Relaxed point defects in WV6Ru (I4/mmm)

Each is one defect in a periodic cell, named by the atoms that it adds and removes. Nearby atoms may have rearranged, and its site needn't be the most stable one. Unless it was free, the lattice is the bulk crystal's, which may come from another functional.

One V vacancy (Ru9V53W9), relaxed in r2SCAN:
71
Lattice="-6.3504 -6.3504 -6.0216 -6.3504 6.3504 -6.0216 6.3504 6.3504 -6.0216" pbc="T T T"
V -4.191 4.191 -15.026
V -8.461 2.119 -13.558
V -4.24 2.119 -13.558
V -2.119 4.24 -13.558
V -6.35 4.296 -13.622
V -4.296 6.35 -13.622
V -2.119 8.461 -13.558
W -4.247 4.247 -12.058
W -8.47 0 -12.039
W -4.231 0 -12.039
Ru -6.35 2.12 -12.042
Ru -2.114 2.114 -12.03
W 0 4.231 -12.039
Ru -2.12 6.35 -12.042
W 0 8.47 -12.039
V -10.629 0 -10.47
V -6.35 0 -10.527
V -2.072 0 -10.47
V -8.467 2.114 -10.524
V -4.234 2.114 -10.524
V 0 2.072 -10.47
V -6.35 4.229 -10.528
V -2.114 4.234 -10.524
V -4.229 6.35 -10.528
V 0 6.35 -10.527
V -2.114 8.467 -10.524
V 0 10.629 -10.47
V -8.487 0 -9.061
V -4.214 0 -9.061
V -4.238 4.238 -9.069
V 0 4.214 -9.061
V 0 8.487 -9.061
V -2.16 -2.16 -9.004
V -6.35 -2.116 -8.996
V -6.35 2.116 -8.996
V -2.16 2.16 -9.004
V 2.16 2.16 -9.004
V -2.116 6.35 -8.996
V 2.116 6.35 -8.996
V -2.054 0 -7.6
V 0 2.054 -7.6
V -6.35 -4.231 -7.524
V -4.232 -2.111 -7.537
V -6.35 0 -7.54
V -4.232 2.111 -7.537
V -6.35 4.231 -7.524
V -2.111 4.232 -7.537
V 2.111 4.232 -7.537
V -4.231 6.35 -7.524
V 0 6.35 -7.54
V 4.231 6.35 -7.524
Ru -4.236 -4.236 -6.008
W -2.104 -2.104 -6.036
Ru -4.23 0 -6.02
Ru 0 0 -6.008
W -2.104 2.104 -6.036
W 2.104 2.104 -6.036
Ru -4.236 4.236 -6.008
Ru 0 4.23 -6.02
Ru 4.236 4.236 -6.008
V -4.236 -2.117 -4.502
V -2.121 0 -4.507
V -4.236 2.117 -4.502
V 0 2.121 -4.507
V -2.117 4.236 -4.502
V 2.117 4.236 -4.502
V -2.112 -2.112 -3.047
V 0 0 -2.972
V -2.112 2.112 -3.047
V 2.112 2.112 -3.047
W 0 0 -0.001

One W vacancy (Ru9V54W8), relaxed in r2SCAN:
71
Lattice="-6.3504 -6.3504 -6.0216 -6.3504 6.3504 -6.0216 6.3504 6.3504 -6.0216" pbc="T T T"
V -4.243 4.243 -15.036
V -8.474 2.105 -13.569
V -4.227 2.105 -13.569
V -6.35 4.226 -13.576
V -2.105 4.227 -13.569
V -4.226 6.35 -13.576
V -2.105 8.474 -13.569
Ru -6.35 2.111 -12.043
Ru -2.107 2.107 -12.043
W -4.227 4.227 -12.043
Ru -2.111 6.35 -12.043
V -10.665 0 -10.574
V -2.036 0 -10.574
V 0 2.036 -10.574
V 0 10.665 -10.574
V -6.35 0 -10.523
V -8.474 2.105 -10.517
V -4.227 2.105 -10.517
V -6.35 4.226 -10.51
V -2.105 4.227 -10.517
V -4.226 6.35 -10.51
V 0 6.35 -10.523
V -2.105 8.474 -10.517
V -8.464 0 -9.064
V -4.236 0 -9.064
V -4.243 4.243 -9.051
V 0 4.236 -9.064
V 0 8.464 -9.064
V -6.35 -2.114 -9
V -2.107 -2.107 -9.014
V 0 0 -9.031
V -6.35 2.114 -9
V -2.107 2.107 -9.014
V 2.107 2.107 -9.014
V -2.114 6.35 -9
V 2.114 6.35 -9
V -2.124 0 -7.555
V 0 2.124 -7.555
V -6.35 -4.314 -7.491
V -4.245 -2.123 -7.547
V -6.35 0 -7.542
V -4.245 2.123 -7.547
V -2.123 4.245 -7.547
V 2.123 4.245 -7.547
V -6.35 4.314 -7.491
V -4.314 6.35 -7.491
V 0 6.35 -7.542
V 4.314 6.35 -7.491
Ru -4.243 -4.243 -6.022
W -6.35 -2.14 -6.022
W -2.124 -2.124 -6.022
Ru -4.239 0 -6.022
Ru 0 0 -6.022
W -6.35 2.14 -6.022
W -2.124 2.124 -6.022
W 2.124 2.124 -6.022
Ru -4.243 4.243 -6.022
Ru 0 4.239 -6.022
Ru 4.243 4.243 -6.022
W -2.14 6.35 -6.022
W 2.14 6.35 -6.022
V -4.245 -2.123 -4.496
V -2.124 0 -4.488
V -4.245 2.123 -4.496
V 0 2.124 -4.488
V -2.123 4.245 -4.496
V 2.123 4.245 -4.496
V -2.107 -2.107 -3.029
V 0 0 -3.012
V -2.107 2.107 -3.029
V 2.107 2.107 -3.029

One Ru vacancy (Ru8V54W9), relaxed in r2SCAN:
71
Lattice="-6.3504 -6.3504 -6.0216 -6.3504 6.3504 -6.0216 6.3504 6.3504 -6.0216" pbc="T T T"
V -4.241 4.241 -15.016
V -8.456 2.128 -13.569
V -4.245 2.128 -13.569
V -2.128 4.245 -13.569
V -2.128 8.456 -13.569
V -6.35 4.291 -13.538
V -4.291 6.35 -13.538
Ru -6.35 2.123 -12.043
Ru -2.124 2.124 -12.043
W -4.24 4.24 -12.043
Ru -2.123 6.35 -12.043
V -10.57 0 -10.521
V -6.35 0 -10.526
V -2.131 0 -10.521
V -8.456 2.128 -10.517
V -4.245 2.128 -10.517
V 0 2.131 -10.521
V -2.128 4.245 -10.517
V -6.35 4.291 -10.548
V -4.291 6.35 -10.548
V 0 6.35 -10.526
V -2.128 8.456 -10.517
V 0 10.57 -10.521
V -8.461 0 -9.072
V -4.239 0 -9.072
V 0 0 -9.124
V -4.241 4.241 -9.07
V 0 4.239 -9.072
V 0 8.461 -9.072
V -6.35 -2.111 -8.992
V -2.109 -2.109 -8.995
V -6.35 2.111 -8.992
V -2.109 2.109 -8.995
V 2.109 2.109 -8.995
V -2.111 6.35 -8.992
V 2.111 6.35 -8.992
V -6.35 -4.219 -7.544
V -4.223 -2.105 -7.548
V -6.35 0 -7.539
V -2.059 0 -7.517
V -4.223 2.105 -7.548
V 0 2.059 -7.517
V -6.35 4.219 -7.544
V -2.105 4.223 -7.548
V 2.105 4.223 -7.548
V -4.219 6.35 -7.544
V 0 6.35 -7.539
V 4.219 6.35 -7.544
Ru -4.226 -4.226 -6.022
W -6.35 -2.116 -6.022
W -2.11 -2.11 -6.022
Ru -4.227 0 -6.022
W -6.35 2.116 -6.022
W -2.11 2.11 -6.022
W 2.11 2.11 -6.022
Ru -4.226 4.226 -6.022
Ru 0 4.227 -6.022
Ru 4.226 4.226 -6.022
W -2.116 6.35 -6.022
W 2.116 6.35 -6.022
V -4.223 -2.105 -4.496
V -2.059 0 -4.527
V -4.223 2.105 -4.496
V 0 2.059 -4.527
V -2.105 4.223 -4.496
V 2.105 4.223 -4.496
V -2.109 -2.109 -3.048
V -2.109 2.109 -3.048
V 2.109 2.109 -3.048
V 0 0 -2.919
W 0 0 0
